Relaxed surfaces of HfCN2Ca2O2Y2 (I4/mmm)

Miller indices refer to the conventional cell with roughly a = 3.4 Å, c = 24.3 Å. A slab's termination, or an adsorbate's site, needn't be the most stable one. Unless it was free, the lattice is the bulk crystal's, which may come from another functional.

A (001) slab with Ca2O2 beyond the crystal's formula (1 C, 4 Ca, 1 Hf, 2 N, 4 O and 2 Y atoms), relaxed in r2SCAN:
14
Lattice="3.3874 0 0 0 3.3874 0 0 0 29.8265" pbc="T T F"
O 0 0 7.71
Ca 1.694 1.694 7.686
Ca 0 0 10.057
O 1.694 1.694 10.052
Y 1.694 1.694 12.519
N 0 0 12.602
Hf 0 0 14.913
C 1.694 1.694 14.913
N 0 0 17.224
Y 1.694 1.694 17.308
Ca 0 0 19.769
O 1.694 1.694 19.775
O 0 0 22.116
Ca 1.694 1.694 22.141

A (001) slab (1 C, 2 Ca, 1 Hf, 2 N, 2 O and 2 Y atoms), relaxed in r2SCAN:
10
Lattice="3.3874 0 0 0 3.3874 0 0 0 25.0049" pbc="T T F"
Ca 0 0 7.679
O 1.694 1.694 7.718
Y 1.694 1.694 10.101
N 0 0 10.178
Hf 0 0 12.502
C 1.694 1.694 12.502
N 0 0 14.827
Y 1.694 1.694 14.904
Ca 0 0 17.326
O 1.694 1.694 17.286

A (001) slab with Ca4O2 beyond the crystal's formula (2 C, 8 Ca, 2 Hf, 4 N, 6 O and 4 Y atoms), relaxed in r2SCAN:
26
Lattice="3.3874 0 0 0 6.7748 0 0 0 29.8265" pbc="T T F"
Ca 1.694 1.575 7.624
Ca 1.694 5.2 7.624
O 0 0 7.695
O 1.694 1.693 9.975
O 1.694 5.082 9.975
Ca 0 0 10.095
Ca 0 3.387 10.125
Y 1.694 1.69 12.539
Y 1.694 5.085 12.539
N 0 0 12.569
N 0 3.387 12.558
Hf 0 0 14.913
C 1.694 1.696 14.913
Hf 0 3.387 14.913
C 1.694 5.079 14.913
N 0 0 17.257
Y 1.694 1.69 17.288
N 0 3.387 17.268
Y 1.694 5.085 17.288
Ca 0 0 19.731
Ca 0 3.387 19.702
O 1.694 1.693 19.851
O 1.694 5.082 19.851
O 0 0 22.131
Ca 1.694 1.575 22.202
Ca 1.694 5.2 22.202
